Relaxed structures: amorphous Ga25Ge10Se65

A learned potential made each cell by melting and quenching, and DFT then relaxed it at 0 K.

A cell of the glass, with its volume free (Ga24Ge10Se63), relaxed in r2SCAN+rVV10:
97
Lattice="13.8991 0 0 0 13.8991 0 0 0 13.8991" pbc="T T T"
Se 6.731 0.812 0.265
Ga 8.518 8.921 0.735
Se 6.471 10.216 0.855
Se 3.482 0.952 1.016
Se 13.089 0.317 1.227
Se 8.556 1.947 1.189
Ga 2.327 7.738 1.59
Se 2.491 10.06 1.654
Se 11.08 3.787 1.783
Ga 5.282 4.897 1.867
Ga 1.365 0.805 2.142
Se 12.586 9.64 2.34
Se 7.569 5.213 2.504
Se 4.509 7.131 2.49
Se 9.272 12.458 2.601
Ge 12.528 2.067 2.703
Ge 7.151 11.442 2.792
Se 0.83 6.441 3.044
Se 5.597 13.142 3.027
Se 9.083 8.57 3.193
Ga 0.819 10.635 3.173
Se 0.781 2.825 3.3
Ga 10.55 10.538 3.25
Se 4.005 3.539 3.355
Ga 3.048 5.654 3.944
Se 1.512 12.888 3.869
Se 7.305 1.751 4.402
Se 7.25 9.614 4.431
Se 11.324 1.054 4.497
Ge 7.731 4.059 4.516
Ga 3.875 12.697 4.692
Se 9.997 4.81 4.89
Ga 0.948 7.402 5.306
Se 0.912 9.825 5.511
Se 10.866 10.96 5.626
Se 3.611 0.962 5.735
Ge 10.861 2.881 5.902
Se 6.086 5.108 5.936
Se 4.642 10.854 6.014
Se 2.75 6.218 6.229
Se 12.548 7.032 6.231
Ge 5.828 1.485 6.27
Ga 12.573 9.503 6.521
Se 13.063 3.629 6.716
Ge 8.567 10.257 6.674
Se 9.136 7.869 6.844
Se 13.395 13.547 7.25
Se 9.406 2.016 7.472
Se 5.856 3.507 7.586
Se 6.722 13.876 7.823
Se 5.617 8.237 8.042
Ga 4.991 12.251 7.96
Ga 13.538 1.751 8.33
Ge 12.49 5.584 8.258
Se 1.93 2.63 8.506
Se 2.688 12.809 8.614
Ge 7.795 7.795 8.785
Se 12.829 9.821 8.825
Ge 12.572 12.161 9.005
Se 10.237 12.461 9.132
Se 10.358 5.609 9.319
Ga 10.132 3.239 9.377
Se 0.466 6.289 9.845
Se 2.418 9.169 9.769
Ga 2.593 0.831 10.048
Se 3.986 5.277 10.007
Se 7.58 5.707 9.993
Se 6.026 11.283 9.969
Ga 4.742 9.156 10.071
Se 12.15 2.202 10.232
Ga 1.901 4.261 10.301
Se 8.781 9.099 10.485
Ga 2.194 11.377 10.549
Ga 10.416 0.361 10.611
Se 8.649 2.089 10.952
Se 4.738 1.325 11.092
Se 13.821 12.288 11.093
Se 0.778 0.697 11.625
Ga 7.705 7.388 11.748
Ga 5.138 12.81 11.69
Ga 4.133 6.106 12.188
Se 5.369 8.183 12.249
Ge 0.049 7.155 12.253
Se 1.415 3.193 12.407
Se 0.166 9.463 12.461
Se 3.25 11.839 12.672
Se 10.72 13.53 12.833
Ga 9.91 1.854 13.103
Ga 3.599 2.446 13.061
Se 7.277 12.765 13.055
Se 11.896 6.717 13.271
Se 11.648 3.445 13.43
Se 5.287 4.271 13.405
Se 1.997 6.255 13.483
Se 10.072 10.296 13.452
Se 8.505 6.687 13.836
Ga 12.078 9.106 13.775

A cell of the glass, with its volume free (Ga26Ge10Se67), relaxed in r2SCAN+rVV10:
103
Lattice="14.1208 0 0 0 14.1208 0 0 0 14.1208" pbc="T T T"
Se 7.872 7.189 0.05
Se 11.323 8.806 0.131
Ga 9.727 10.928 0.123
Se 1.578 3.868 0.379
Se 5.193 10.393 0.531
Se 7.167 13.363 0.53
Se 11.407 5.07 0.788
Ge 9.987 6.92 0.991
Se 13.285 1.525 1.07
Ga 8.603 1.049 1.182
Se 2.275 7.758 1.623
Se 7.208 2.896 1.779
Ga 12.047 13.713 1.841
Se 1.077 11.879 1.871
Ga 7.592 8.549 2.055
Se 12.369 9.533 2.131
Se 3.698 0.63 2.25
Se 8.509 10.746 2.154
Ga 0.709 9.436 2.401
Ge 1.492 4.149 2.72
Se 13.972 5.868 2.926
Se 9.856 14.087 2.923
Se 5.538 7.906 3.081
Se 3.816 4.475 3.316
Se 9.395 7.204 3.292
Ga 2.903 12.797 3.313
Se 13.531 12.597 3.429
Se 5.195 11.603 3.834
Se 0.939 2.249 3.94
Ga 3.439 2.051 4.24
Ga 11.112 8.692 4.184
Se 0.762 9.395 4.749
Se 5.837 0.913 4.86
Se 8.465 3.29 4.944
Ge 0.18 7.107 4.932
Ge 5.429 9.4 4.916
Ga 9.758 1.31 4.99
Se 10.581 10.842 4.962
Se 12.067 1.626 5.558
Ga 3.376 5.093 5.631
Se 2.341 13.159 5.602
Se 12.047 7.066 5.697
Ge 4.705 13.087 5.709
Se 12.092 4.006 5.77
Se 7.398 9.059 6.172
Se 5.569 5.557 6.523
Se 1.361 5.917 6.538
Se 3.071 2.853 6.649
Se 3.806 8.964 6.555
Se 9.166 13.819 6.64
Ga 9.735 4.172 6.736
Ga 6.99 0.557 7.011
Ga 11.107 10.592 7.244
Ga 5.751 7.882 7.526
Se 12.683 12.598 7.628
Se 5.751 12.694 7.736
Se 9.066 6.233 7.763
Se 12.855 9.01 7.835
Ga 5.009 3.577 7.857
Ga 12.651 3.778 8.204
Se 13.87 1.717 8.288
Se 6.994 2.469 8.422
Se 9.239 10.489 8.688
Se 10.405 3.11 8.941
Se 13.098 5.919 9.001
Se 3.094 0.64 9.134
Ge 13.546 10.865 9.059
Se 1.646 11.508 9.094
Ga 12.396 0.044 9.481
Se 2.472 7.661 9.522
Se 6.345 7.666 9.838
Ge 9.49 5.211 9.852
Ga 1.22 1.593 10.201
Se 4.279 4.164 10.298
Se 10.169 13.859 10.251
Ga 0.81 6.071 10.428
Ga 2.668 9.959 10.515
Ga 4.393 6.642 10.602
Ge 10.251 11.46 10.574
Ga 4.409 13.552 10.638
Se 4.872 11.078 10.691
Se 6.561 0.396 11.038
Se 1.982 3.919 11.037
Se 7.739 4.227 11.205
Se 12.491 10.839 11.202
Se 10.538 6.806 11.296
Se 13.863 0.104 11.573
Se 12.892 3.504 11.64
Se 8.678 10.648 12.134
Se 0.007 7.034 12.518
Ga 12.069 5.532 12.627
Se 1.929 10.208 12.813
Ga 4.057 11.523 12.95
Ge 12.425 1.647 13.023
Se 9.247 3.877 12.951
Se 3.55 13.893 13.042
Se 9.857 1.546 13.069
Se 4.107 6.627 13.052
Ge 5.861 0.594 13.281
Ga 1.787 6.148 13.914
Se 5.839 2.886 13.98
Ga 3.589 8.811 14.018
Se 11.416 12.596 13.971

A cell of the glass, with its volume free (Ga24Ge10Se63), relaxed in r2SCAN+rVV10:
97
Lattice="13.8817 0 0 0 13.8817 0 0 0 13.8817" pbc="T T T"
Se 5.597 4.658 0.141
Se 8.045 9.36 0.059
Ge 12.209 5.76 0.537
Se 0.185 10.066 0.667
Se 2.041 2.858 0.885
Se 3.412 7.993 1.028
Se 10.43 7.173 1.081
Se 2.54 12.617 1.4
Se 11.862 3.482 1.458
Se 0.338 6.363 1.549
Ge 5.002 6.411 1.615
Se 10.332 10.724 1.709
Se 9.421 0.608 1.846
Se 5.212 1.156 1.944
Ga 0.439 4.039 2.121
Ga 2.65 1.045 2.222
Ge 5.739 3.486 2.21
Se 8.131 3.684 2.396
Ga 0.593 11.521 2.622
Se 13.044 13.462 2.721
Se 6.88 7.415 2.81
Ge 10.753 12.81 2.783
Se 6.845 11.71 3.058
Se 4.166 4.969 3.485
Ga 8.875 1.787 3.833
Ge 11.71 3.948 3.88
Ga 8.469 5.636 3.861
Ga 5.802 13.686 3.979
Se 1.967 10.31 4.12
Se 10.801 6.09 4.267
Se 0.095 3.566 4.441
Se 2.283 0.984 4.582
Ga 5.608 6.598 4.831
Se 12.314 9.37 4.876
Ge 8.172 11.419 4.975
Se 10.224 12.603 5.088
Se 10.722 2.299 5.192
Se 1.189 6.701 5.229
Se 8.795 9.049 5.226
Se 3.776 13.159 5.169
Se 7.277 0.989 5.443
Se 4.694 8.707 5.602
Ge 0.636 8.992 5.602
Se 7.272 5.346 5.868
Ga 6.831 9.199 6.727
Ga 10.833 9.541 6.73
Se 6.911 11.579 6.959
Se 5.561 2.403 7.052
Se 1.903 3.341 7.233
Ga 1.672 5.857 7.415
Ga 3.286 8.623 7.815
Se 1.108 9.583 7.822
Se 10.908 11.469 8.149
Se 9.262 4.243 8.241
Se 12.314 1.965 8.312
Se 1.567 13.8 8.272
Se 6.924 7.358 8.367
Se 3.642 6.437 8.523
Se 10.874 7.931 8.645
Ga 7.294 2.733 8.714
Se 3.858 3.192 8.817
Ga 0.215 3.458 9.015
Se 13.675 5.792 9.042
Se 8.666 0.783 9.162
Se 4.609 10.16 9.161
Ga 9.041 6.481 9.262
Se 5.197 13.563 9.529
Ge 3.259 0.915 9.559
Ga 13.637 0.431 9.749
Ga 10.361 2.548 9.671
Ga 10.298 9.989 9.882
Ga 6.191 8.71 10.189
Se 7.885 10.528 10.26
Se 6.108 3.557 10.681
Se 12.281 12.706 10.825
Ga 4.179 11.892 10.955
Se 0.488 2.274 11.249
Se 1.82 11.827 11.157
Ga 0.671 6.2 11.402
Se 1.498 8.461 11.516
Ga 8.525 1 11.634
Se 8.727 6.273 11.581
Se 2.698 1.586 11.777
Se 11.538 9.435 11.906
Se 10.359 2.501 12.012
Se 2.68 5.107 12.137
Se 12.372 5.46 12.099
Se 5.672 7.56 12.188
Se 6.328 1.84 12.269
Ge 3.301 7.348 12.53
Ge 7.54 11.189 12.534
Ga 9.782 7.989 12.828
Se 9.087 12.892 12.87
Se 5.276 11.563 13.032
Se 12.736 13.227 13.144
Ga 1.117 12.068 13.379
Ga 11.918 10.964 13.819

A cell of the glass, with its volume free (Ga26Ge10Se67), relaxed in r2SCAN+rVV10:
103
Lattice="14.295 0 0 0 14.295 0 0 0 14.295" pbc="T T T"
Se 11.939 1.942 0.047
Ge 9.442 6.987 0.035
Se 14.056 13.677 0.191
Ge 0.204 8.27 0.417
Ga 5.334 13.105 0.52
Ga 2.166 5.384 0.603
Se 9.334 9.228 0.824
Ga 7.331 2.024 1.091
Se 0.561 3.509 1.115
Ge 7.069 8.452 1.107
Se 3.494 1.626 1.294
Se 7.669 6.129 1.377
Se 2.037 9.454 1.36
Ga 12.503 3.901 1.544
Se 8.864 0.262 1.555
Se 12.392 10.941 2.114
Ge 13.698 12.886 2.346
Se 13.685 7.353 2.496
Se 5.798 9.817 2.515
Se 2.931 5.909 2.809
Se 5.518 13.051 2.923
Se 6.41 2.768 3.138
Ge 1.693 7.859 3.089
Ge 4.861 0.977 3.283
Se 11.129 3.978 3.455
Se 12.073 14.262 3.589
Se 1.228 12.998 3.818
Ga 11.167 11.962 3.902
Se 8.836 11.872 4.223
Ga 6.702 8.948 4.494
Se 9.004 8.257 4.734
Se 0.393 2.609 4.801
Se 5.595 6.73 4.784
Ga 14.11 0.26 4.98
Se 3.412 1.609 5.02
Se 2.117 9.014 5.091
Ge 12.726 3.818 5.212
Se 13.258 6.148 5.639
Se 8.613 4.327 5.666
Ga 7.761 6.484 5.9
Ga 9.564 10.367 5.942
Se 12.01 10.805 5.898
Ga 4.091 8.137 6.161
Se 5.646 10.15 6.331
Se 9.805 14.088 6.734
Se 3.121 12.413 7.046
Ge 3.769 0.38 7.079
Se 13.737 14.034 7.343
Se 11.945 3.194 7.438
Se 5.017 4.144 7.438
Ga 11.667 12.725 7.351
Se 6.09 0.392 7.552
Ga 9.944 4.607 7.596
Se 13.1 6.375 7.963
Se 0.486 9.985 8.133
Se 7.597 7.081 8.224
Ga 7.07 9.462 8.167
Se 9.082 10.596 8.235
Ga 1.046 12.34 8.205
Ga 10.342 1.446 8.254
Se 2.105 1.508 8.314
Se 10.807 6.722 8.377
Se 3.516 7.534 8.364
Ga 6.369 2.509 8.629
Ga 5.38 6.17 8.726
Ga 3.388 3.29 9.125
Se 8.693 3.043 9.206
Se 11.943 11.87 9.57
Se 11.687 1.005 10.316
Se 8.222 13.408 10.253
Se 2.265 4.946 10.422
Se 6.116 9.671 10.397
Ge 0.681 10.1 10.488
Se 4.677 13.143 10.623
Se 5.026 2.375 10.731
Se 0.826 12.526 10.765
Se 6.187 5.651 10.936
Ga 10.528 13.111 10.936
Se 11.31 3.434 10.981
Se 13.111 8.835 11.302
Ga 6.554 11.902 11.297
Se 13.511 4.106 11.37
Se 2.661 9.494 11.589
Ga 3.043 11.843 11.681
Ga 4.184 4.544 11.776
Ga 6.902 7.822 11.862
Se 8.072 0.913 12.013
Se 9.209 7.158 11.976
Se 1.678 1.455 12.306
Ga 14.116 2.64 13.246
Se 1.039 6.65 13.226
Se 10.776 12.549 13.201
Ga 10.441 3.521 13.364
Se 8.066 3.407 13.521
Se 12.931 9.636 13.494
Se 5.515 8.518 13.634
Se 7.128 11.846 13.722
Ge 8.799 13.662 13.719
Se 5.288 1.161 14.058
Se 4.305 4.656 14.092
Ga 1.997 0.07 14.226
Se 11.476 5.632 14.165
Se 3.172 12.251 14.156

A cell of the glass, with its volume free (Ga24Ge10Se63), relaxed in r2SCAN+rVV10:
97
Lattice="13.7423 0 0 0 13.7423 0 0 0 13.7423" pbc="T T T"
Se 6.326 0.614 0.114
Ge 4.054 1.291 0.092
Se 5.516 10.359 0.266
Se 11.097 7.775 0.475
Se 4.186 6.59 0.676
Ga 1.87 7.511 0.809
Se 12.154 10.714 0.927
Se 13.169 12.853 0.883
Se 3.069 12.964 0.893
Se 3.406 3.032 1.524
Ga 8.951 7.749 1.479
Ge 9.527 0.327 1.704
Se 0.723 5.562 1.705
Ga 12.338 6.649 2.106
Se 1.888 9.557 2.146
Se 8.683 2.481 2.303
Ga 4.294 9.667 2.358
Se 8.068 12.401 2.466
Ge 11.768 13.671 2.647
Se 5.127 7.447 2.71
Se 8.789 5.65 2.967
Ge 3.852 13.068 3.151
Se 8.324 9.127 3.314
Se 11.025 5.097 3.57
Se 5.454 0.997 3.797
Se 12.596 8.463 3.762
Se 1.731 0.092 3.87
Se 12.578 1.735 3.912
Se 4.893 11.164 4.052
Se 11.501 11.98 4.337
Ga 1.211 8.696 4.42
Se 2.546 6.707 4.672
Ga 9.053 12.419 4.691
Ga 8.074 7.277 4.815
Se 0.759 5.286 5.444
Ga 11.66 6.865 5.356
Ga 11.584 0.408 5.711
Se 4.257 3.853 5.848
Se 0.927 10.71 5.774
Se 9.247 0.741 5.857
Ge 4.403 1.376 5.876
Se 2.187 0.557 6.12
Se 6.007 7.111 6.078
Se 7.87 10.847 6.102
Se 7.821 3.591 6.493
Se 9.676 7.151 6.617
Se 11.572 3.63 6.788
Se 13.434 6.738 6.963
Ga 2.318 4.395 7.241
Ge 6.104 5.001 7.153
Se 11.46 10.176 7.347
Se 13.013 0.054 7.556
Ga 9.608 4.78 7.568
Se 4.448 10.198 7.593
Se 5.62 0.734 7.763
Ge 2.144 10.533 7.753
Ge 9.236 10.695 8.017
Se 2.695 6.322 8.508
Ga 4.735 12.395 8.536
Se 1.41 2.815 8.823
Ga 12.723 3.402 8.835
Se 0.866 8.999 9.127
Se 7.891 9.048 9.149
Se 2.265 12.584 9.248
Se 9.252 12.758 9.181
Ga 11.5 13.533 9.341
Se 5.455 4.91 9.467
Ga 12.385 10.149 9.511
Se 9.333 5.305 9.898
Se 7.791 1.682 10.127
Se 11.279 2.066 10.241
Ga 1.633 4.955 10.205
Ge 7.453 3.977 10.473
Se 12.975 5.227 10.514
Se 6.175 12.195 10.503
Se 4.511 8.592 10.866
Se 12.714 12.104 10.936
Se 11.307 8.682 11.118
Ga 2.127 9.118 11.204
Ga 8.857 9.173 11.299
Ga 5.993 0.788 11.455
Se 3.684 1.447 11.496
Se 2.34 11.649 11.494
Ga 4.667 10.894 11.781
Ga 12.336 3.344 12.063
Se 3.024 4.985 12.102
Ga 11.265 10.787 12.452
Se 0.64 8.087 12.632
Se 8.926 11.144 12.623
Se 6.948 3.93 12.849
Se 7.843 7.386 12.898
Se 9.586 0.689 13.059
Ga 5.539 8.13 13.062
Se 0.249 2.11 13.175
Se 10.699 4.499 13.386
Ge 8.998 2.924 13.72
Ga 1.726 3.839 13.739

A cell of the glass, with its volume free (Ga26Ge10Se67), relaxed in r2SCAN+rVV10:
103
Lattice="14.1489 0 0 0 14.1489 0 0 0 14.1489" pbc="T T T"
Se 5.133 8.359 0.056
Ga 13.832 10.839 0.086
Ga 6.71 13.596 0.186
Se 1.103 8.94 0.702
Ga 8.705 5.059 0.755
Se 8.277 1.246 0.939
Se 2.041 5.471 1.034
Ga 12.11 13.719 1.679
Se 12.489 5.503 1.934
Se 14.033 12.441 1.9
Ga 3.851 11.863 2.047
Se 1.609 3.427 2.101
Ga 10.739 10.159 2.235
Se 9.981 12.501 2.242
Se 5.438 2.622 2.415
Ga 5.055 8.363 2.449
Se 6.198 12.69 2.361
Se 4.974 5.948 2.542
Se 12.084 1.788 2.642
Se 9.127 8.444 2.897
Se 2.727 13.985 2.928
Se 8.889 4.868 3.095
Se 12.938 9.778 3.174
Ga 5.017 0.507 3.326
Ge 12.819 7.467 3.401
Se 3.577 9.955 3.439
Ga 0.013 4.493 3.518
Se 7.057 9.444 3.637
Ga 7.278 3.306 3.713
Se 0.989 6.838 3.95
Se 8.492 1.162 4.545
Ge 10.997 1.351 4.646
Ge 4.615 5.416 4.808
Se 11.297 6.911 5.129
Ga 2.59 13.756 5.411
Se 2.905 3.908 5.514
Se 4.18 7.563 5.635
Se 1.556 11.603 5.581
Se 11.669 13.546 5.705
Se 5.051 0.219 5.759
Se 13.401 3.781 5.791
Se 6.445 4.144 5.894
Ga 6.294 8.679 5.96
Se 10.98 3.154 6.223
Se 0.899 7.192 6.279
Se 8.306 11.99 6.258
Ga 4.62 2.54 6.433
Ge 12.979 6.088 6.548
Se 1.385 1.145 6.823
Se 8.645 1.681 6.871
Se 11.145 10.153 6.974
Se 7.837 7.308 7.153
Se 5.159 10.393 7.208
Ga 9.75 13.629 7.159
Ge 1.261 11.797 7.876
Ge 6.98 11.502 8.137
Ga 12.638 8.926 8.385
Se 4.014 6.361 8.632
Se 12.346 6.56 8.735
Se 13.502 12.923 8.707
Se 4.587 2.208 8.835
Ga 2.589 0.662 8.873
Ge 6.43 6.492 8.857
Se 0.808 9.608 8.864
Ge 10.271 10.821 9.047
Se 3.186 12.47 9.027
Se 1.069 4.398 9.132
Se 6.357 13.413 9.387
Se 7.415 4.439 9.48
Ga 3.386 4.156 9.647
Se 10.335 13.226 9.565
Se 12.612 2.032 9.677
Se 8.166 10.078 9.68
Se 11.129 3.755 10.015
Ga 13.68 11.213 10.401
Se 11.704 9.72 10.609
Ga 0.502 2.889 10.848
Ga 8.188 13.499 10.852
Se 6.365 7.618 11.039
Se 1.895 1.041 11.117
Ga 3.984 6.883 11.138
Se 8.555 1.715 11.404
Se 2.748 8.894 11.405
Ga 7.546 5.537 11.585
Se 9.705 6.584 11.858
Se 3.657 4.672 11.958
Ga 11.648 4.838 12.148
Se 0.43 12.061 12.345
Se 13.139 6.763 12.475
Se 8.023 12.046 12.863
Se 5.115 0.661 13.065
Se 13.705 3.206 13.088
Ga 6.868 2.198 13.238
Se 11.689 14.032 13.319
Ga 9.953 1.534 13.392
Se 6.66 4.573 13.635
Ge 3.12 9.483 13.662
Se 3.501 11.822 13.844
Ga 10.197 12.189 13.941
Ge 14.11 5.371 14.037
Se 11.403 10.089 13.981
Se 10.608 3.74 14.078
Se 9.265 7.275 14.124
